Relaxed crystal structures

Cu2ZnSiTe4 (I-4), relaxed in r2SCAN:
{"group": "I-4", "cell": {"a": 5.986, "c": 11.869}, "sites": [["Cu", "2a", 0, 0, 0], ["Cu", "2c", 0, 0.5, 0.25], ["Zn", "2d", 0, 0.5, 0.75], ["Si", "2b", 0, 0, 0.5], ["Te", "8g", 0.2536, 0.2422, 0.6235]]}

Cu2ZnSiTe2Se2 (C2), relaxed in r2SCAN:
{"group": "C2", "cell": {"a": 12.779, "b": 5.76, "c": 5.737, "beta": 115.88}, "sites": [["Cu", "4c", 0.2498, 0, 0.2779], ["Zn", "2a", 0, 0.4869, 0], ["Si", "2b", 0, 0.0264, 0.5], ["Te", "4c", 0.1314, 0.7658, 0.8697], ["Se", "4c", 0.1234, 0.2446, 0.3836]]}

Tl2ZnSiTe4 (I-42m), relaxed in r2SCAN:
{"group": "I-42m", "cell": {"a": 8.573, "c": 6.825}, "sites": [["Tl", "4c", 0, 0.5, 0], ["Zn", "2a", 0, 0, 0], ["Si", "2b", 0, 0, 0.5], ["Te", "8i", 0.1632, 0.1632, 0.2663]]}

Cu2ZnSiSeS3 (Cm), relaxed in r2SCAN:
{"group": "Cm", "cell": {"a": 7.52, "b": 7.457, "c": 6.494, "beta": 125}, "sites": [["Cu", "4b", 0, 0.2341, 0], ["Zn", "2a", 0.4942, 0, 0.4802], ["Si", "2a", 0.9834, 0, 0.4815], ["Se", "2a", 0.3543, 0, 0.7406], ["S", "2a", 0.8759, 0, 0.7255], ["S", "4b", 0.3677, 0.2673, 0.2394]]}

ZnBeSi2N4 (Pc), relaxed in r2SCAN:
{"group": "Pn", "cell": {"a": 4.847, "b": 5.115, "c": 5.999, "beta": 90.02}, "sites": [["Zn", "2a", 0, 0.8338, 0.625], ["Be", "2a", 0.0017, 0.3402, 0.8731], ["Si", "2a", 0.0003, 0.8209, 0.1259], ["Si", "2a", 0, 0.3353, 0.3754], ["N", "2a", 0.3604, 0.7928, 0.121], ["N", "2a", 0.36, 0.3421, 0.3991], ["N", "2a", 0.4169, 0.8459, 0.633], ["N", "2a", 0.3671, 0.3503, 0.8511]]}
